Relaxed structures from a DFT study of gaseous GeCl4(PMe3); name: tetrachloro(trimethylphosphine)germanium

They can include metastable forms and fragments. An ion may have rearranged or come apart. Learned potentials proposed many of the starting structures.

The neutral form of GeCl4(PMe3) (3 C, 4 Cl, 1 Ge, 9 H and 1 P atoms, singlet), relaxed in ωB97X-D3(BJ):
18
pbc="F F F"
Ge 0.311 1.695 1.331
Cl -1.874 1.887 1.324
Cl 1.478 2.559 -0.315
Cl 0.617 3.395 2.666
Cl 1.26 0.252 2.684
C -1.031 -1.487 0.613
P -0.033 -0.188 -0.148
C 1.517 -0.965 -0.649
C -0.884 0.281 -1.67
H -2.007 -1.07 0.894
H -0.523 -1.842 1.52
H -1.171 -2.323 -0.087
H 1.321 -1.816 -1.318
H 2.139 -0.222 -1.166
H 2.05 -1.311 0.247
H -0.286 1.039 -2.194
H -1.023 -0.597 -2.318
H -1.861 0.714 -1.415

The cation of GeCl4(PMe3) (3 C, 4 Cl, 1 Ge, 9 H and 1 P atoms, charge +1, doublet), relaxed in ωB97X-D3(BJ):
18
pbc="F F F"
Ge 0.031 1.848 3.712
Cl -1.904 1.794 2.789
Cl 0.295 1.763 -0.255
Cl 1.142 3.455 2.863
Cl 1.012 0.008 3.136
C -1.269 -0.811 0.221
P 0.032 -0.122 -0.777
C 1.569 -0.982 -0.514
C -0.418 -0.148 -2.501
H -2.192 -0.234 0.073
H -0.977 -0.77 1.28
H -1.429 -1.857 -0.084
H 1.437 -2.04 -0.79
H 2.353 -0.531 -1.138
H 1.849 -0.905 0.546
H 0.383 0.311 -3.098
H -0.562 -1.193 -2.816
H -1.352 0.413 -2.646

The anion of GeCl4(PMe3) (3 C, 4 Cl, 1 Ge, 9 H and 1 P atoms, charge -1, doublet), relaxed in ωB97X-D3(BJ):
18
pbc="F F F"
Ge -0.113 2.115 1.05
Cl -2.493 1.723 0.856
Cl 2.119 2.34 0.152
Cl -0.236 4.167 2.077
Cl 0.33 0.931 2.902
C -1.196 -1.457 0.387
P 0.008 -0.192 -0.122
C 1.591 -1.086 -0.063
C -0.308 0.028 -1.9
H -2.207 -1.04 0.284
H -1.028 -1.679 1.452
H -1.094 -2.38 -0.207
H 1.549 -2.03 -0.631
H 2.378 -0.431 -0.46
H 1.825 -1.295 0.991
H 0.447 0.722 -2.299
H -0.27 -0.923 -2.454
H -1.301 0.488 -2.016

The neutral form of GeCl3(PMe3) (3 C, 3 Cl, 1 Ge, 9 H and 1 P atoms, doublet), relaxed in ωB97X-D3(BJ):
17
pbc="F F F"
Ge -2.134 0.933 0.299
Cl -1.141 2.974 0.522
Cl -2.692 0.168 -1.773
Cl -2.402 -0.418 2.116
C 1.066 0.282 1.433
P 0.013 -0.005 -0.001
C 0.849 0.701 -1.433
C -0.075 -1.787 -0.255
H 0.59 -0.168 2.315
H 1.158 1.365 1.591
H 2.061 -0.161 1.275
H 0.939 1.787 -1.288
H 0.238 0.511 -2.326
H 1.845 0.253 -1.557
H 0.932 -2.206 -0.395
H -0.692 -1.987 -1.143
H -0.554 -2.245 0.621

The cation of GeCl3(PMe3) (3 C, 3 Cl, 1 Ge, 9 H and 1 P atoms, charge +1, singlet), relaxed in ωB97X-D3(BJ):
17
pbc="F F F"
Ge -1.928 0.843 0.275
Cl -1.633 2.902 0.56
Cl -3.002 0.422 -1.48
Cl -2.745 -0.093 1.967
C 1.145 0.252 1.446
P 0.171 -0.075 -0.024
C 0.921 0.691 -1.46
C -0.016 -1.84 -0.276
H 0.655 -0.203 2.319
H 1.225 1.338 1.599
H 2.151 -0.177 1.324
H 1.002 1.776 -1.298
H 0.295 0.503 -2.345
H 1.924 0.269 -1.623
H 0.974 -2.298 -0.422
H -0.638 -2.02 -1.165
H -0.501 -2.288 0.603

The anion of GeCl3(PMe3) (3 C, 3 Cl, 1 Ge, 9 H and 1 P atoms, charge -1, singlet), relaxed in ωB97X-D3(BJ):
17
pbc="F F F"
Ge 2.298 -2.371 -2.01
Cl 0.792 -0.742 -2.622
Cl 0.775 -3.763 -1.027
Cl 3.024 -1.363 -0.087
C 0.76 1.619 0.527
P -0.828 1.006 1.219
C -1.89 1.15 -0.28
C -0.513 -0.802 1.199
H 1.566 1.45 1.257
H 1.028 1.1 -0.406
H 0.685 2.703 0.342
H -2.87 0.685 -0.082
H -2.061 2.213 -0.513
H -1.426 0.657 -1.148
H -1.429 -1.338 1.495
H -0.188 -1.159 0.211
H 0.277 -1.047 1.925
